Relaxed structures: P6/mmm YSi2(11-20) on F-43m GaAs(111)A

2 cells of YSi2(11-20) on 4 of GaAs(111)A, with [1-101] along [10-1]; the film is strained by +0.5% and −1.8% in the plane and +1.4% along its normal. The learned potential PET-MAD placed the film on the substrate, for up to three pairs of terminations. DFT then relaxed up to 6 Å on each side of the interface, with the rest of the substrate held and the rest of the film rigid, and the same atoms of each slab alone.

The interface (28 As, 28 Ga, 24 Si and 12 Y atoms), relaxed in r2SCAN+rVV10:
92
Lattice="7.9899 0 0 3.9949 6.9194 0 0 0 48" pbc="T T F"
As 4.051 2.331 7.247
As 7.944 2.33 7.249
As 5.997 5.704 7.244
Ga 0.418 0.232 8.345
Ga 3.59 0.231 8.342
Ga 2.004 2.982 8.342
Ga 5.997 3.459 8.324
As 5.994 3.458 10.777
As 9.989 3.481 10.752
As 8.008 6.909 10.755
As 11.969 6.908 10.755
Ga 1.998 1.155 11.579
Ga 5.993 1.17 11.576
Ga 4.011 4.605 11.576
Ga 7.975 4.605 11.576
As 1.998 1.153 14.033
As 5.992 1.153 14.033
As 3.995 4.613 14.033
As 7.99 4.613 14.033
Ga 3.995 2.307 14.849
Ga 7.99 2.307 14.849
Ga 5.992 5.766 14.849
Ga 9.987 5.766 14.849
As 3.995 2.307 17.295
As 7.99 2.307 17.295
As 5.992 5.766 17.295
As 9.987 5.766 17.295
Ga 0 0 18.111
Ga 3.995 0 18.111
Ga 1.998 3.46 18.111
Ga 5.992 3.46 18.111
As 0 0 20.557
As 3.995 0 20.557
As 1.998 3.46 20.557
As 5.992 3.46 20.557
Ga 1.998 1.153 21.373
Ga 5.992 1.153 21.373
Ga 3.995 4.613 21.373
Ga 7.99 4.613 21.373
As 1.998 1.153 23.819
As 5.992 1.153 23.819
As 3.995 4.613 23.819
As 7.99 4.613 23.819
Ga 7.99 2.316 24.564
Ga 6.001 5.762 24.561
Ga 3.988 2.302 24.7
Ga 9.996 5.771 24.664
As 7.932 2.394 26.96
As 6.038 5.671 26.956
As 10.054 5.801 27.192
As 3.931 2.265 27.269
Ga 0.192 0.11 27.678
Ga 9.872 3.469 28.022
Ga 7.942 6.806 28.019
Ga 5.973 3.449 28.113
As 0.881 0.488 30.017
Si 8.687 3.513 30.311
Si 7.395 5.754 30.309
Si 6.679 2.178 30.375
Si 5.237 4.688 30.369
Y 10.377 5.985 30.506
Y 3.637 2.096 30.575
Si 9.826 3.414 32.447
Si 7.875 6.796 32.446
Si 5.889 1.114 32.494
Si 3.914 4.533 32.495
Y 0.83 0.476 32.843
Y 6.805 3.925 32.818
Si 6.781 1.602 34.641
Y 3.772 2.174 34.619
Si 8.811 2.771 34.567
Si 4.781 5.067 34.64
Y 9.776 5.639 34.609
Si 6.81 6.24 34.566
Y 0.735 0.421 36.605
Si 5.728 0.995 36.627
Si 9.722 3.303 36.623
Y 6.727 3.88 36.605
Si 3.731 4.454 36.627
Si 7.724 6.762 36.623
Si 6.694 1.558 38.664
Y 3.731 2.15 38.685
Si 8.754 2.744 38.661
Si 4.697 5.018 38.664
Y 9.723 5.61 38.685
Si 6.757 6.203 38.661
Y 0.733 0.421 40.48
Y 6.725 3.881 40.48
Si 5.772 1.022 40.763
Si 9.679 3.274 40.756
Si 3.775 4.482 40.763
Si 7.681 6.734 40.756

The strained slab of P6/mmm YSi2(11-20) alone (24 Si and 12 Y atoms), relaxed in r2SCAN+rVV10:
36
Lattice="7.9899 0 0 3.9949 6.9194 0 0 0 24" pbc="T T F"
Si 6.786 1.608 6.915
Si 8.892 2.823 6.915
Si 4.788 5.067 6.915
Si 6.894 6.283 6.915
Y 3.844 2.215 7.177
Y 9.836 5.675 7.177
Y 0.847 0.485 8.977
Si 5.875 1.081 8.99
Si 9.802 3.349 8.99
Y 6.839 3.945 8.977
Si 3.877 4.54 8.99
Si 7.805 6.809 8.99
Si 6.837 1.638 10.999
Y 3.841 2.213 11.05
Si 8.833 2.789 10.995
Si 4.84 5.098 10.999
Y 9.834 5.673 11.049
Si 6.835 6.248 10.995
Y 0.843 0.483 12.991
Si 5.837 1.057 13.012
Si 9.83 3.365 13.009
Y 6.836 3.943 12.991
Si 3.839 4.517 13.012
Si 7.833 6.825 13.009
Si 6.803 1.621 15.05
Si 8.863 2.806 15.046
Si 4.805 5.081 15.05
Si 6.865 6.266 15.046
Y 3.84 2.213 15.071
Y 9.832 5.673 15.071
Y 0.841 0.483 16.865
Y 6.834 3.943 16.865
Si 5.881 1.085 17.149
Si 9.787 3.337 17.142
Si 3.883 4.545 17.149
Si 7.79 6.797 17.142

The interface (28 As, 28 Ga, 24 Si and 12 Y atoms), relaxed in r2SCAN+rVV10:
92
Lattice="7.9899 0 0 3.9949 6.9194 0 0 0 48" pbc="T T F"
Ga 7.99 0.002 7.04
As 4 2.304 7.906
As 7.991 2.204 8.33
As 5.91 5.815 8.321
As 10.081 5.816 8.327
Ga 3.998 0.146 8.988
Ga 2.131 3.383 8.983
Ga 5.864 3.388 8.988
Ga 0.01 0 9.549
As 5.997 3.462 11.516
As 9.984 3.462 11.511
As 7.992 6.913 11.515
As 0.001 0.001 11.851
Ga 1.998 1.153 12.404
Ga 5.992 1.153 12.404
Ga 3.995 4.613 12.404
Ga 7.99 4.613 12.404
As 1.998 1.153 14.851
As 5.992 1.153 14.851
As 3.995 4.613 14.851
As 7.99 4.613 14.851
Ga 3.995 2.307 15.666
Ga 7.99 2.307 15.666
Ga 5.992 5.766 15.666
Ga 9.987 5.766 15.666
As 3.995 2.307 18.113
As 7.99 2.307 18.113
As 5.992 5.766 18.113
As 9.987 5.766 18.113
Ga 0 0 18.928
Ga 3.995 0 18.928
Ga 1.998 3.46 18.928
Ga 5.992 3.46 18.928
As 0 0 21.374
As 3.995 0 21.374
As 1.998 3.46 21.374
As 5.992 3.46 21.374
Ga 1.998 1.153 22.19
Ga 5.992 1.153 22.19
Ga 3.995 4.613 22.19
Ga 7.99 4.613 22.19
As 1.988 1.151 24.635
As 5.998 1.152 24.635
As 3.989 4.626 24.636
As 7.996 4.621 24.647
Ga 3.998 2.314 25.405
Ga 7.984 2.318 25.458
Ga 5.993 5.759 25.459
Ga 9.988 5.775 25.496
As 8.001 2.054 27.891
As 3.999 2.315 27.898
As 5.79 5.866 27.9
As 10.233 5.918 27.955
Ga 9.86 3.533 28.449
Ga 6.141 3.522 28.521
Ga 7.98 6.787 28.451
Si 7.096 1.754 30.568
Si 5.043 5.309 30.56
Si 9.164 2.998 30.791
Si 7.151 6.479 30.791
Y 4.146 2.42 30.869
Y 10.133 5.878 30.863
Y 1.151 0.696 32.734
Si 6.219 1.318 32.725
Y 7.151 4.159 32.739
Si 4.228 4.772 32.722
Si 4.178 0.129 32.79
Si 2.176 3.6 32.79
Si 9.104 2.98 34.738
Si 7.104 6.441 34.738
Si 7.108 1.831 34.79
Y 4.128 2.414 34.825
Si 5.11 5.289 34.79
Y 10.119 5.874 34.821
Si 4.083 0.084 36.78
Y 1.088 0.661 36.763
Si 6.082 1.235 36.784
Si 2.086 3.543 36.78
Y 7.081 4.121 36.763
Si 4.085 4.695 36.784
Si 7.048 1.799 38.821
Y 4.085 2.391 38.843
Si 9.108 2.985 38.818
Si 5.05 5.259 38.821
Y 10.077 5.851 38.843
Si 7.111 6.444 38.818
Y 1.086 0.662 40.637
Y 7.079 4.121 40.637
Si 4.04 0.056 40.914
Si 6.126 1.263 40.921
Si 2.042 3.515 40.914
Si 4.129 4.723 40.921
